Relaxed structures from a DFT study of CO adsorbed on TiN(111), with a full layer of NH in the places of the next N

They can include metastable forms and reference structures, such as a clean host or a free molecule. Learned potentials proposed many of the starting structures, and made any amorphous part.

A slab (CH12N48O13Ti48), relaxed in r2SCAN+rVV10 with the first 48 atoms held:
122
Lattice="10.3475 0 0 -5.1737 8.9612 0 0 0 27" pbc="T T F"
O 1.725 0 5
O 6.898 0 5
O -0.862 1.494 5
O 4.311 1.494 5
O 1.725 2.987 5
O 6.898 2.987 5
O -0.862 4.481 5
O 4.311 4.481 5
O -3.449 5.974 5
O 1.725 5.974 5
O -0.862 7.468 5
O 4.311 7.468 5
Ti 3.449 0 5.95
Ti 8.623 0 5.95
Ti 0.862 1.494 5.95
Ti 6.036 1.494 5.95
Ti -1.725 2.987 5.95
Ti 3.449 2.987 5.95
Ti 0.862 4.481 5.95
Ti 6.036 4.481 5.95
Ti -1.725 5.974 5.95
Ti 3.449 5.974 5.95
Ti -4.311 7.468 5.95
Ti 0.862 7.468 5.95
N 0 0 7.17
N 5.174 0 7.17
N 2.587 1.494 7.17
N 7.761 1.494 7.17
N 0 2.987 7.17
N 5.174 2.987 7.17
N -2.587 4.481 7.17
N 2.587 4.481 7.17
N 0 5.974 7.17
N 5.174 5.974 7.17
N -2.587 7.468 7.17
N 2.587 7.468 7.17
Ti 1.725 0 8.389
Ti 6.898 0 8.389
Ti -0.862 1.494 8.389
Ti 4.311 1.494 8.389
Ti 1.725 2.987 8.389
Ti 6.898 2.987 8.389
Ti -0.862 4.481 8.389
Ti 4.311 4.481 8.389
Ti -3.449 5.974 8.389
Ti 1.725 5.974 8.389
Ti -0.862 7.468 8.389
Ti 4.311 7.468 8.389
N 3.46 0 9.613
N 8.623 0 9.617
N 0.869 1.492 9.616
N 6.038 1.494 9.614
N 3.452 2.987 9.612
N 8.618 2.992 9.615
N 0.86 4.479 9.613
N 6.03 4.487 9.609
N -1.726 5.976 9.612
N 3.442 5.97 9.613
N -4.311 7.47 9.614
N 0.862 7.46 9.614
Ti 0.002 0.009 10.848
Ti 2.608 1.485 10.848
Ti 7.771 1.497 10.846
Ti -0.009 2.974 10.841
Ti 5.182 2.993 10.838
Ti 2.577 4.466 10.844
Ti 7.739 4.495 10.847
Ti -0.009 5.961 10.844
Ti 5.157 5.987 10.842
Ti -2.584 7.479 10.836
Ti 2.588 7.464 10.851
Ti 0.027 8.956 10.853
N -3.448 5.976 12.049
N 1.722 0.002 12.062
N 6.904 0.005 12.063
N 4.317 1.499 12.057
N 9.483 1.489 12.072
N 1.723 2.989 12.053
N 6.897 2.988 12.057
N -0.867 4.475 12.055
N 4.31 4.481 12.054
N 1.722 5.975 12.059
N -0.862 7.469 12.058
N 4.316 7.467 12.056
Ti 5.98 1.521 13.242
Ti 0.897 1.57 13.235
Ti -1.709 3.051 13.23
Ti -4.265 7.396 13.228
Ti 3.407 8.922 13.214
Ti 3.44 0.003 13.287
Ti 3.452 3.001 13.294
Ti 0.868 4.5 13.289
Ti 6.037 4.476 13.289
Ti -1.714 5.985 13.29
Ti 3.452 5.976 13.29
Ti 0.86 7.473 13.297
N 5.185 0.015 14.371
N 2.576 1.498 14.364
N -0.02 2.978 14.368
N 5.17 2.99 14.37
N -2.584 4.479 14.36
N 2.583 4.483 14.368
N -0.001 5.979 14.373
N 5.18 5.979 14.361
N -2.591 7.47 14.367
N 2.592 7.463 14.361
N 5.166 8.958 14.505
N 7.792 1.401 14.562
H 7.097 0.989 15.184
H 8.43 1.889 15.19
H 2.584 1.516 15.38
H 5.167 2.977 15.384
H 0.078 3.061 15.376
H -2.581 4.489 15.375
H 2.591 4.484 15.383
H -0.005 5.968 15.387
H 5.197 5.951 15.376
H -2.592 7.423 15.382
H 2.598 7.462 15.377
H -0.123 8.944 15.377
C -4.929 8.855 15.683
O -4.676 8.759 16.822

A slab (CH12N48O13Ti48), relaxed in rev-vdW-DF2 with the first 48 atoms held:
122
Lattice="10.362 0 0 -5.181 8.9737 0 0 0 27.0378" pbc="T T F"
O 1.727 0 5.007
O 6.908 0 5.007
O -0.863 1.496 5.007
O 4.317 1.496 5.007
O 1.727 2.991 5.007
O 6.908 2.991 5.007
O -0.863 4.487 5.007
O 4.317 4.487 5.007
O -3.454 5.982 5.007
O 1.727 5.982 5.007
O -0.863 7.479 5.007
O 4.317 7.479 5.007
Ti 3.454 0 5.958
Ti 8.635 0 5.958
Ti 0.863 1.496 5.958
Ti 6.045 1.496 5.958
Ti -1.727 2.991 5.958
Ti 3.454 2.991 5.958
Ti 0.863 4.487 5.958
Ti 6.045 4.487 5.958
Ti -1.727 5.982 5.958
Ti 3.454 5.982 5.958
Ti -4.317 7.479 5.958
Ti 0.863 7.479 5.958
N 0 0 7.18
N 5.181 0 7.18
N 2.591 1.496 7.18
N 7.772 1.496 7.18
N 0 2.991 7.18
N 5.181 2.991 7.18
N -2.591 4.487 7.18
N 2.591 4.487 7.18
N 0 5.982 7.18
N 5.181 5.982 7.18
N -2.591 7.479 7.18
N 2.591 7.479 7.18
Ti 1.727 0 8.401
Ti 6.908 0 8.401
Ti -0.863 1.496 8.401
Ti 4.317 1.496 8.401
Ti 1.727 2.991 8.401
Ti 6.908 2.991 8.401
Ti -0.863 4.487 8.401
Ti 4.317 4.487 8.401
Ti -3.454 5.982 8.401
Ti 1.727 5.982 8.401
Ti -0.863 7.479 8.401
Ti 4.317 7.479 8.401
N 3.464 0.001 9.627
N 8.636 0 9.63
N 0.87 1.494 9.63
N 6.047 1.496 9.627
N 3.456 2.991 9.626
N 8.631 2.996 9.628
N 0.861 4.486 9.626
N 6.039 4.493 9.623
N -1.728 5.985 9.625
N 3.448 5.979 9.626
N -4.317 7.481 9.627
N 0.863 7.472 9.627
Ti 0.002 0.009 10.865
Ti 2.611 1.488 10.863
Ti 7.781 1.501 10.862
Ti -0.009 2.979 10.856
Ti 5.189 2.998 10.853
Ti 2.581 4.474 10.859
Ti 7.751 4.502 10.861
Ti -0.009 5.971 10.859
Ti 5.165 5.995 10.857
Ti -2.586 7.49 10.852
Ti 2.591 7.473 10.865
Ti 0.026 8.97 10.868
N 1.723 0.002 12.079
N 6.914 0.006 12.079
N 4.324 1.502 12.072
N 9.496 1.492 12.089
N 1.725 2.993 12.069
N 6.907 2.992 12.073
N -0.869 4.481 12.07
N 4.316 4.488 12.07
N -3.453 5.985 12.065
N 1.725 5.984 12.074
N -0.863 7.48 12.073
N 4.323 7.479 12.073
Ti -1.711 3.055 13.249
Ti 3.41 8.934 13.233
Ti 3.442 0.003 13.3
Ti 5.986 1.523 13.262
Ti 0.899 1.572 13.255
Ti 3.457 3.006 13.307
Ti 0.87 4.508 13.302
Ti 6.046 4.481 13.301
Ti -1.715 5.993 13.304
Ti 3.457 5.985 13.303
Ti -4.271 7.406 13.25
Ti 0.859 7.484 13.31
N 5.19 0.016 14.397
N 2.579 1.501 14.389
N -0.02 2.983 14.394
N 5.177 2.995 14.396
N -2.587 4.484 14.386
N 2.587 4.491 14.394
N 0 5.988 14.399
N 5.189 5.986 14.387
N -2.594 7.479 14.393
N 2.596 7.474 14.387
N 5.177 8.969 14.528
N 7.801 1.398 14.589
H 7.099 0.984 15.218
H 8.436 1.908 15.219
H 2.591 1.523 15.414
H 5.173 2.987 15.419
H 0.081 3.076 15.41
H -2.584 4.501 15.41
H 2.595 4.494 15.418
H -0.004 5.979 15.422
H 5.202 5.956 15.411
H -2.593 7.436 15.417
H 2.594 7.471 15.412
H -0.127 8.955 15.412
C -5.004 8.885 15.728
O -4.823 8.806 16.891

A slab (CH12N48O13Ti48), relaxed in vdW-DF2 with the first 48 atoms held:
122
Lattice="10.6041 0 0 -5.3021 9.1834 0 0 0 27.6696" pbc="T T F"
O 1.768 0 5.124
O 7.069 0 5.124
O -0.883 1.531 5.124
O 4.418 1.531 5.124
O 1.768 3.061 5.124
O 7.069 3.061 5.124
O -0.883 4.592 5.124
O 4.418 4.592 5.124
O -3.535 6.122 5.124
O 1.768 6.122 5.124
O -0.883 7.653 5.124
O 4.418 7.653 5.124
Ti 3.534 0 6.098
Ti 8.837 0 6.098
Ti 0.883 1.531 6.098
Ti 6.186 1.531 6.098
Ti -1.768 3.061 6.098
Ti 3.534 3.061 6.098
Ti 0.883 4.592 6.098
Ti 6.186 4.592 6.098
Ti -1.768 6.122 6.098
Ti 3.534 6.122 6.098
Ti -4.418 7.653 6.098
Ti 0.883 7.653 6.098
N 0 0 7.348
N 5.302 0 7.348
N 2.651 1.531 7.348
N 7.953 1.531 7.348
N 0 3.061 7.348
N 5.302 3.061 7.348
N -2.651 4.592 7.348
N 2.651 4.592 7.348
N 0 6.122 7.348
N 5.302 6.122 7.348
N -2.651 7.653 7.348
N 2.651 7.653 7.348
Ti 1.768 0 8.597
Ti 7.069 0 8.597
Ti -0.883 1.531 8.597
Ti 4.418 1.531 8.597
Ti 1.768 3.061 8.597
Ti 7.069 3.061 8.597
Ti -0.883 4.592 8.597
Ti 4.418 4.592 8.597
Ti -3.535 6.122 8.597
Ti 1.768 6.122 8.597
Ti -0.883 7.653 8.597
Ti 4.418 7.653 8.597
N 0.891 1.528 9.85
N 3.539 3.061 9.85
N 0.883 4.59 9.847
N 6.178 4.598 9.848
N -1.769 6.125 9.848
N 3.528 6.117 9.85
N -1.756 9.182 9.85
N 8.836 0.001 9.853
N 6.187 1.532 9.852
N 8.831 3.067 9.85
N 0.881 7.644 9.852
N -4.419 7.655 9.851
Ti -0.004 0.014 11.115
Ti 2.676 1.518 11.112
Ti 7.962 1.541 11.11
Ti -0.004 3.04 11.094
Ti 5.314 3.064 11.115
Ti 2.637 4.574 11.113
Ti 7.919 4.615 11.112
Ti -0.009 6.102 11.113
Ti 5.281 6.14 11.114
Ti 2.65 7.644 11.111
Ti -2.647 7.666 11.101
Ti 0.029 9.178 11.127
N 1.766 3.061 12.347
N -0.884 4.582 12.344
N -3.536 6.125 12.349
N 1.761 0.001 12.357
N 7.079 0.008 12.36
N -0.883 1.528 12.368
N 4.416 1.534 12.352
N 7.074 3.054 12.364
N 4.421 4.593 12.35
N 1.768 6.123 12.355
N -0.885 7.65 12.352
N 4.419 7.667 12.358
Ti -1.705 3.144 13.522
Ti 3.485 9.152 13.524
Ti 3.526 0.002 13.621
Ti 6.123 1.544 13.604
Ti 0.931 1.621 13.558
Ti 3.549 3.073 13.619
Ti 0.908 4.618 13.633
Ti 6.199 4.58 13.632
Ti -1.754 6.142 13.619
Ti 3.542 6.127 13.617
Ti -4.365 7.571 13.558
Ti 0.88 7.65 13.624
N 2.644 1.536 14.698
N -0.004 3.061 14.697
N 5.292 3.068 14.714
N -2.638 4.569 14.701
N 2.656 4.599 14.71
N 0.002 6.124 14.714
N 5.311 6.124 14.701
N -2.654 7.648 14.707
N 2.655 7.66 14.702
N -0.016 9.177 14.701
N 0.005 0.001 14.862
N 7.846 1.426 14.954
H 8.142 2.22 15.527
H 7.606 0.72 15.647
H 2.637 1.553 15.718
H 0.015 3.09 15.716
H 5.304 3.054 15.733
H -2.6 4.638 15.719
H 2.669 4.584 15.729
H -0.008 6.12 15.733
H 5.318 6.112 15.721
H -2.665 7.633 15.727
H 2.671 7.601 15.722
H -0.048 9.177 15.72
C -5.259 9.168 16.077
O -5.222 9.152 17.26

A slab (CH12N48O13Ti48), relaxed in RPBE with the first 48 atoms held:
122
Lattice="10.4686 0 0 -5.2343 9.066 0 0 0 27.3159" pbc="T T F"
O 1.745 0 5.059
O 6.979 0 5.059
O -0.872 1.512 5.059
O 4.361 1.512 5.059
O 1.745 3.022 5.059
O 6.979 3.022 5.059
O -0.872 4.533 5.059
O 4.361 4.533 5.059
O -3.489 6.044 5.059
O 1.745 6.044 5.059
O -0.872 7.555 5.059
O 4.361 7.555 5.059
Ti 3.489 0 6.02
Ti 8.724 0 6.02
Ti 0.872 1.512 6.02
Ti 6.107 1.512 6.02
Ti -1.745 3.022 6.02
Ti 3.489 3.022 6.02
Ti 0.872 4.533 6.02
Ti 6.107 4.533 6.02
Ti -1.745 6.044 6.02
Ti 3.489 6.044 6.02
Ti -4.361 7.555 6.02
Ti 0.872 7.555 6.02
N 0 0 7.254
N 5.234 0 7.254
N 2.617 1.512 7.254
N 7.852 1.512 7.254
N 0 3.022 7.254
N 5.234 3.022 7.254
N -2.617 4.533 7.254
N 2.617 4.533 7.254
N 0 6.044 7.254
N 5.234 6.044 7.254
N -2.617 7.555 7.254
N 2.617 7.555 7.254
Ti 1.745 0 8.487
Ti 6.979 0 8.487
Ti -0.872 1.512 8.487
Ti 4.361 1.512 8.487
Ti 1.745 3.022 8.487
Ti 6.979 3.022 8.487
Ti -0.872 4.533 8.487
Ti 4.361 4.533 8.487
Ti -3.489 6.044 8.487
Ti 1.745 6.044 8.487
Ti -0.872 7.555 8.487
Ti 4.361 7.555 8.487
N 3.501 0 9.726
N 8.725 0 9.73
N 0.879 1.509 9.729
N 6.11 1.512 9.726
N 3.493 3.022 9.725
N 8.719 3.028 9.727
N 0.87 4.531 9.725
N 6.1 4.54 9.722
N -1.746 6.048 9.723
N 3.483 6.039 9.725
N 0.872 7.548 9.727
N -4.362 7.559 9.727
Ti 0 0.011 10.982
Ti 2.641 1.502 10.976
Ti 7.864 1.518 10.975
Ti -0.008 3.005 10.966
Ti 5.245 3.029 10.966
Ti 2.606 4.517 10.972
Ti 7.825 4.553 10.972
Ti -0.01 6.029 10.971
Ti 5.216 6.061 10.972
Ti 2.618 7.547 10.977
Ti -2.613 7.569 10.964
Ti 0.03 9.061 10.982
N 1.739 0.003 12.206
N 6.99 0.007 12.205
N 4.369 1.518 12.195
N 9.594 1.506 12.219
N 1.742 3.022 12.194
N 6.98 3.023 12.198
N -0.877 4.527 12.191
N 4.362 4.534 12.192
N 1.743 6.045 12.196
N -3.489 6.05 12.191
N -0.871 7.557 12.195
N 4.367 7.56 12.202
Ti 3.48 0.005 13.436
Ti 6.043 1.541 13.4
Ti 0.913 1.597 13.394
Ti 3.495 3.039 13.444
Ti -1.718 3.101 13.37
Ti 6.112 4.527 13.44
Ti 0.885 4.558 13.441
Ti 3.493 6.047 13.438
Ti -1.731 6.059 13.441
Ti -4.309 7.477 13.39
Ti 0.867 7.559 13.447
Ti 3.437 9.023 13.372
N 5.24 0.014 14.534
N 2.611 1.52 14.526
N -0.02 3.019 14.531
N 5.231 3.027 14.536
N -2.61 4.529 14.524
N 2.616 4.538 14.534
N 0.001 6.05 14.539
N 5.243 6.043 14.525
N 2.619 7.546 14.526
N -2.614 7.554 14.531
N -5.222 9.057 14.715
N 7.861 1.393 14.753
H 7.201 0.947 15.396
H 8.462 1.955 15.365
H 2.615 1.535 15.547
H 0.062 3.105 15.546
H -2.6 4.547 15.545
H 5.25 6.019 15.546
H 2.616 7.538 15.547
H -0.111 9.052 15.549
H 5.234 3.018 15.556
H 2.623 4.538 15.555
H -0.003 6.04 15.559
H -2.621 7.525 15.552
C -5.164 9.019 15.933
O -5.108 8.985 17.117

A slab (H12N48O12Ti48), relaxed in RPBE with the first 48 atoms held:
120
Lattice="10.4686 0 0 -5.2343 9.066 0 0 0 27.3159" pbc="T T F"
O 1.745 0 5.059
O 6.979 0 5.059
O -0.872 1.512 5.059
O 4.361 1.512 5.059
O 1.745 3.022 5.059
O 6.979 3.022 5.059
O -0.872 4.533 5.059
O 4.361 4.533 5.059
O -3.489 6.044 5.059
O 1.745 6.044 5.059
O -0.872 7.555 5.059
O 4.361 7.555 5.059
Ti 3.489 0 6.02
Ti 8.724 0 6.02
Ti 0.872 1.512 6.02
Ti 6.107 1.512 6.02
Ti -1.745 3.022 6.02
Ti 3.489 3.022 6.02
Ti 0.872 4.533 6.02
Ti 6.107 4.533 6.02
Ti -1.745 6.044 6.02
Ti 3.489 6.044 6.02
Ti -4.361 7.555 6.02
Ti 0.872 7.555 6.02
N 0 0 7.254
N 5.234 0 7.254
N 2.617 1.512 7.254
N 7.852 1.512 7.254
N 0 3.022 7.254
N 5.234 3.022 7.254
N -2.617 4.533 7.254
N 2.617 4.533 7.254
N 0 6.044 7.254
N 5.234 6.044 7.254
N -2.617 7.555 7.254
N 2.617 7.555 7.254
Ti 1.745 0 8.487
Ti 6.979 0 8.487
Ti -0.872 1.512 8.487
Ti 4.361 1.512 8.487
Ti 1.745 3.022 8.487
Ti 6.979 3.022 8.487
Ti -0.872 4.533 8.487
Ti 4.361 4.533 8.487
Ti -3.489 6.044 8.487
Ti 1.745 6.044 8.487
Ti -0.872 7.555 8.487
Ti 4.361 7.555 8.487
N 3.49 0.001 9.724
N 8.724 0.001 9.724
N 0.873 1.512 9.724
N 6.107 1.512 9.724
N -1.744 3.023 9.724
N 3.49 3.023 9.724
N 0.873 4.534 9.724
N 6.107 4.534 9.724
N -1.744 6.045 9.724
N 3.49 6.045 9.724
N -4.361 7.556 9.724
N 0.873 7.556 9.724
Ti 0.002 0.003 10.966
Ti 5.236 0.003 10.966
Ti 2.618 1.514 10.966
Ti 7.853 1.514 10.966
Ti 0.001 3.025 10.966
Ti 5.236 3.025 10.966
Ti -2.616 4.536 10.966
Ti 2.619 4.536 10.966
Ti 0.001 6.047 10.966
Ti 5.236 6.047 10.966
Ti -2.616 7.558 10.966
Ti 2.619 7.558 10.966
N 1.746 0.003 12.194
N 6.98 0.003 12.194
N -0.871 1.514 12.194
N 4.363 1.514 12.194
N 1.746 3.025 12.194
N 6.98 3.025 12.194
N -0.871 4.536 12.194
N 4.363 4.536 12.194
N -3.488 6.047 12.194
N 1.746 6.047 12.194
N -0.871 7.558 12.194
N 4.363 7.558 12.194
Ti 3.493 0.006 13.442
Ti 8.727 0.006 13.442
Ti 0.875 1.517 13.442
Ti 6.11 1.517 13.442
Ti -1.742 3.028 13.442
Ti 3.493 3.028 13.442
Ti 0.876 4.539 13.442
Ti 6.11 4.539 13.442
Ti -1.742 6.05 13.442
Ti 3.493 6.05 13.442
Ti -4.359 7.561 13.442
Ti 0.876 7.561 13.442
N 0.002 0.003 14.527
N 5.236 0.003 14.527
N 2.619 1.514 14.527
N 7.853 1.514 14.527
N 0.002 3.025 14.527
N 5.236 3.025 14.527
N -2.615 4.536 14.527
N 2.619 4.536 14.527
N 0.002 6.047 14.527
N 5.236 6.047 14.527
N -2.616 7.558 14.527
N 2.619 7.558 14.527
H 2.616 1.509 15.547
H 7.85 1.509 15.547
H -0.002 3.02 15.547
H 5.233 3.02 15.547
H 2.616 4.531 15.547
H 7.85 4.53 15.547
H -0.001 6.042 15.547
H 5.233 6.042 15.547
H -2.619 7.553 15.547
H 2.616 7.553 15.547
H -0.001 9.064 15.547
H 5.232 9.064 15.547

A slab (H12N48O12Ti48), relaxed in vdW-DF2 with the first 48 atoms held:
120
Lattice="10.6041 0 0 -5.3021 9.1834 0 0 0 27.6696" pbc="T T F"
O 1.768 0 5.124
O 7.069 0 5.124
O -0.883 1.531 5.124
O 4.418 1.531 5.124
O 1.768 3.061 5.124
O 7.069 3.061 5.124
O -0.883 4.592 5.124
O 4.418 4.592 5.124
O -3.535 6.122 5.124
O 1.768 6.122 5.124
O -0.883 7.653 5.124
O 4.418 7.653 5.124
Ti 3.534 0 6.098
Ti 8.837 0 6.098
Ti 0.883 1.531 6.098
Ti 6.186 1.531 6.098
Ti -1.768 3.061 6.098
Ti 3.534 3.061 6.098
Ti 0.883 4.592 6.098
Ti 6.186 4.592 6.098
Ti -1.768 6.122 6.098
Ti 3.534 6.122 6.098
Ti -4.418 7.653 6.098
Ti 0.883 7.653 6.098
N 0 0 7.348
N 5.302 0 7.348
N 2.651 1.531 7.348
N 7.953 1.531 7.348
N 0 3.061 7.348
N 5.302 3.061 7.348
N -2.651 4.592 7.348
N 2.651 4.592 7.348
N 0 6.122 7.348
N 5.302 6.122 7.348
N -2.651 7.653 7.348
N 2.651 7.653 7.348
Ti 1.768 0 8.597
Ti 7.069 0 8.597
Ti -0.883 1.531 8.597
Ti 4.418 1.531 8.597
Ti 1.768 3.061 8.597
Ti 7.069 3.061 8.597
Ti -0.883 4.592 8.597
Ti 4.418 4.592 8.597
Ti -3.535 6.122 8.597
Ti 1.768 6.122 8.597
Ti -0.883 7.653 8.597
Ti 4.418 7.653 8.597
N 6.186 1.531 9.848
N 3.537 3.065 9.847
N 0.888 4.59 9.847
N -1.77 6.12 9.849
N 3.539 6.132 9.846
N 0.878 7.649 9.841
N -4.418 7.655 9.85
N -1.774 9.182 9.85
N 8.837 0.002 9.85
N 0.893 1.532 9.85
N -1.761 3.055 9.85
N 6.184 4.599 9.851
Ti 0.011 0.018 11.104
Ti 2.673 1.547 11.113
Ti 7.947 1.539 11.098
Ti 0.013 3.061 11.111
Ti 5.31 3.069 11.111
Ti 2.668 4.612 11.077
Ti 7.958 4.571 11.094
Ti -0.005 6.114 11.114
Ti 5.302 6.14 11.122
Ti -2.652 7.641 11.097
Ti 2.625 7.66 11.096
Ti 0.001 9.173 11.091
N 7.082 0.002 12.347
N 4.43 1.524 12.345
N 1.765 3.051 12.341
N -0.887 4.596 12.341
N 4.415 4.586 12.348
N 1.769 6.115 12.342
N 7.06 6.134 12.348
N -0.884 7.654 12.343
N 4.412 7.657 12.349
N -3.538 9.182 12.349
N -0.888 1.539 12.351
N 7.077 3.057 12.356
Ti 6.125 1.501 13.542
Ti -1.742 3.113 13.586
Ti 3.53 3.062 13.609
Ti 0.89 4.588 13.598
Ti 6.187 4.584 13.614
Ti -1.772 6.128 13.605
Ti 3.523 6.098 13.61
Ti 0.875 7.646 13.618
Ti 3.586 9.098 13.583
Ti -1.77 9.178 13.602
Ti 0.837 1.465 13.724
Ti 6.158 7.698 13.726
N 5.273 9.182 14.623
N 2.656 1.531 14.694
N 5.316 3.042 14.691
N 0.011 3.076 14.696
N -2.651 4.604 14.691
N 2.652 4.582 14.699
N -0.002 6.119 14.688
N 5.297 6.104 14.7
N -2.649 7.648 14.706
N 2.639 7.641 14.688
N -0.003 9.177 14.691
N 8.018 1.634 14.94
H 8.707 1.187 15.552
H 7.322 1.995 15.593
H 5.302 0.004 15.71
H 2.665 1.512 15.713
H -0.024 3.097 15.714
H 5.229 3.052 15.708
H -2.644 4.599 15.711
H 2.625 4.574 15.718
H 0.001 6.105 15.707
H 5.272 6.1 15.72
H 2.667 7.649 15.707
H -2.62 7.661 15.725
